Relaxed surfaces of AgCu2Sc2 (I4/mmm)

Miller indices refer to the conventional cell with roughly a = 3.3 Å, c = 15.4 Å. A slab's termination, or an adsorbate's site, needn't be the most stable one. Unless it was free, the lattice is the bulk crystal's, which may come from another functional.

A (001) slab (2 Ag, 4 Cu and 4 Sc atoms), relaxed in r2SCAN with the first 4 atoms held:
10
Lattice="3.3022 0 0 0 3.3022 0 0 0 28.6064" pbc="T T F"
Cu 1.651 1.651 11.924
Sc 0 0 13.406
Ag 1.651 1.651 15.2
Sc 0 0 16.994
Ag 0 0 7.481
Sc 1.651 1.651 9.236
Cu 0 0 10.725
Cu 1.651 1.651 18.451
Cu 0 0 19.704
Sc 1.651 1.651 21.065

A (110) slab (6 Ag, 12 Cu and 12 Sc atoms), relaxed in r2SCAN:
30
Lattice="4.67 0 0 -2.335 7.7502 0 0 0 26.5751" pbc="T T F"
Sc 2.335 1.845 7.374
Sc 0 5.905 7.374
Ag 0 0 7.603
Cu 0 3.268 7.6
Cu 2.335 4.483 7.6
Ag 2.335 0 9.659
Sc 0 1.792 9.791
Cu 2.335 3.23 9.791
Cu 0 4.521 9.791
Sc 2.335 5.958 9.791
Ag 0 0 12.127
Sc 2.335 1.778 12.118
Cu 0 3.283 12.128
Cu 2.335 4.468 12.128
Sc 0 5.973 12.118
Ag 2.335 0 14.448
Cu 2.335 3.283 14.447
Cu 0 4.468 14.447
Sc 0 1.778 14.457
Sc 2.335 5.973 14.457
Sc 2.335 1.792 16.784
Cu 0 3.23 16.784
Cu 2.335 4.521 16.784
Sc 0 5.958 16.784
Ag 0 0 16.916
Ag 2.335 0 18.972
Cu 2.335 3.268 18.975
Cu 0 4.483 18.975
Sc 0 1.845 19.201
Sc 2.335 5.905 19.201

A (105) slab (6 Ag, 12 Cu and 12 Sc atoms), relaxed in r2SCAN:
30
Lattice="3.3022 0 0 -1.6511 11.3234 0 0 0 26.5567" pbc="T T F"
Sc 0 3.947 7.52
Cu 1.651 1.623 7.658
Ag 1.651 6.438 7.729
Sc 0 8.936 7.72
Cu 1.651 11.078 7.92
Sc 0 1.709 9.774
Cu 0 10.761 9.758
Cu 1.651 8.751 9.916
Ag 1.651 4.18 9.966
Sc 0 6.537 10.029
Sc 1.651 10.579 11.939
Cu 0 8.388 11.956
Ag 1.651 1.696 12.218
Cu 1.651 6.34 12.243
Sc 0 4.134 12.378
Sc 1.651 8.168 14.179
Cu 0 5.963 14.314
Ag 0 10.606 14.339
Sc 0 1.723 14.618
Cu 1.651 3.914 14.601
Sc 1.651 5.765 16.528
Cu 0 3.552 16.64
Ag 0 8.123 16.59
Cu 1.651 1.541 16.799
Sc 1.651 10.594 16.783
Cu 0 1.224 18.637
Sc 1.651 3.366 18.837
Ag 0 5.864 18.827
Cu 0 10.679 18.899
Sc 1.651 8.356 19.037

A (112) slab (6 Ag, 12 Cu and 12 Sc atoms), relaxed in r2SCAN:
30
Lattice="4.67 0 0 0 8.0943 0 0 0 27.9688" pbc="T T F"
Sc 2.335 5.061 7.842
Cu 0 3.423 7.894
Ag 0 6.782 8.531
Sc 2.335 0.494 8.738
Cu 2.335 3.042 9.517
Cu 0 1.749 9.599
Sc 0 4.429 10.154
Ag 2.335 6.212 10.457
Sc 0 7.787 11.198
Cu 2.335 1.158 11.354
Cu 0 2.23 12.1
Sc 2.335 3.704 12.289
Ag 0 5.391 12.959
Sc 2.335 7.124 13.32
Cu 0 0.407 13.985
Cu 2.335 1.625 13.984
Sc 0 3.002 14.648
Ag 2.335 4.735 15.01
Sc 0 6.423 15.68
Cu 2.335 7.897 15.869
Cu 0 0.874 16.615
Sc 2.335 2.34 16.771
Ag 0 3.914 17.512
Sc 2.335 5.698 17.815
Cu 2.335 0.283 18.37
Cu 0 7.085 18.452
Sc 0 1.538 19.23
Ag 2.335 3.344 19.438
Sc 0 5.065 20.127
Cu 2.335 6.704 20.075
